Relaxed structures: SrCaSbI

Films of SrCaSbI with (110) faces were cut to different thicknesses. Each has the bulk's composition, and bare surfaces. Indices refer to the conventional cell of the ordered crystal (Pmmm). On the tetragonal axes of the simpler crystal in which Sb and I aren't told apart, (110) is of the type {110}. The in-plane lattice was held at the bulk's, and all atoms relaxed.

The (110) surface of SrCaSbI (P4/mmm), 6.6 Å film, relaxed in PBEsol:
8
Lattice="6.3253 0 0 0 6.6017 0 0 0 16.2978" pbc="T T F"
Sb 0 1.103 6.277
Ca 3.163 1.103 6.471
I 3.163 4.404 6.543
Sr 0 4.404 6.77
Sr 0 1.103 9.528
I 3.163 1.103 9.755
Ca 3.163 4.404 9.827
Sb 0 4.404 10.021

The (110) surface of SrCaSbI (P4/mmm), 9.9 Å film, relaxed in PBEsol:
12
Lattice="6.3253 0 0 0 6.6017 0 0 0 19.5956" pbc="T T F"
Sb 0 1.126 6.387
Ca 3.163 1.126 6.486
I 3.163 4.427 6.531
Sr 0 4.427 6.63
Sr 0 1.126 9.798
I 3.163 1.126 9.798
Sb 0 4.427 9.798
Ca 3.163 4.427 9.798
Sr 0 4.427 12.965
Ca 3.163 1.126 13.11
I 3.163 4.427 13.065
Sb 0 1.126 13.209

The (110) surface of SrCaSbI (P4/mmm), 13.2 Å film, relaxed in PBEsol:
16
Lattice="6.3253 0 0 0 6.6017 0 0 0 22.8935" pbc="T T F"
Sb 0 1.15 6.34
Ca 3.163 1.15 6.453
I 3.163 4.451 6.518
Sr 0 4.45 6.689
Sr 0 1.149 9.71
I 3.163 1.149 9.791
Ca 3.163 4.45 9.788
Sb 0 4.45 9.877
Sb 0 1.149 13.016
Ca 3.163 1.149 13.106
I 3.163 4.45 13.102
Sr 0 4.45 13.184
Sr 0 1.149 16.204
I 3.163 1.149 16.376
Ca 3.163 4.45 16.44
Sb 0 4.45 16.553

The (110) surface of SrCaSbI (P4/mmm), 16.5 Å film, relaxed in PBEsol:
20
Lattice="6.3253 0 0 0 6.6017 0 0 0 26.1913" pbc="T T F"
Sb 0 1.172 6.358
Ca 3.163 1.172 6.455
I 3.163 4.473 6.495
Sr 0 4.473 6.653
Sr 0 1.172 9.752
I 3.163 1.172 9.785
Sb 0 4.473 9.831
Ca 3.163 4.473 9.761
Sb 0 1.172 13.096
Ca 3.163 1.172 13.096
Sr 0 4.473 13.096
I 3.163 4.473 13.096
Sr 0 1.172 16.439
I 3.163 1.172 16.407
Sb 0 4.473 16.36
Ca 3.163 4.473 16.43
Sr 0 4.473 19.538
Ca 3.163 1.173 19.736
I 3.163 4.473 19.696
Sb 0 1.173 19.833
